Relaxed structures: Fm-3m Au(111) on Pmn21 Cu2ZnSiS4(110)

8 cells of Au(111) on 1 of Cu2ZnSiS4(110), with [10-1] along [001]; the film is strained by +4.9% and −3.8% in the plane and −0.7% along its normal. The learned potential PET-MAD placed the film on the substrate, for up to three pairs of terminations. DFT then relaxed up to 6 Å on each side of the interface, with the rest of the substrate held and the rest of the film rigid, and the same atoms of each slab alone.

The strained slab of Fm-3m Au(111) alone (Au40), relaxed in r2SCAN+rVV10:
40
Lattice="6.0986 0 0 0 9.6847 0 0 0 23.04" pbc="T T F"
Au 2.568 0.118 6.81
Au 5.622 0.117 6.81
Au 1.045 2.541 6.81
Au 4.095 2.537 6.81
Au 2.573 4.959 6.81
Au 5.617 4.96 6.811
Au 1.047 7.379 6.811
Au 4.094 7.383 6.81
Au 2.567 1.825 9.18
Au 5.617 1.825 9.18
Au 1.043 4.247 9.179
Au 4.092 4.245 9.18
Au 2.568 6.667 9.18
Au 5.616 6.667 9.18
Au 1.043 9.088 9.18
Au 4.092 9.089 9.179
Au 1.041 1.106 11.517
Au 4.09 1.106 11.517
Au 2.566 3.527 11.517
Au 5.615 3.527 11.517
Au 1.041 5.948 11.517
Au 4.09 5.948 11.517
Au 2.566 8.369 11.517
Au 5.615 8.369 11.517
Au 2.568 0.36 13.874
Au 5.617 0.36 13.874
Au 1.043 2.781 13.874
Au 4.093 2.781 13.874
Au 2.568 5.202 13.874
Au 5.617 5.202 13.874
Au 1.043 7.623 13.874
Au 4.093 7.623 13.874
Au 2.572 2.044 16.281
Au 5.621 2.044 16.281
Au 1.047 4.465 16.281
Au 4.096 4.465 16.281
Au 2.572 6.886 16.281
Au 5.621 6.886 16.281
Au 1.047 9.307 16.281
Au 4.096 9.307 16.281
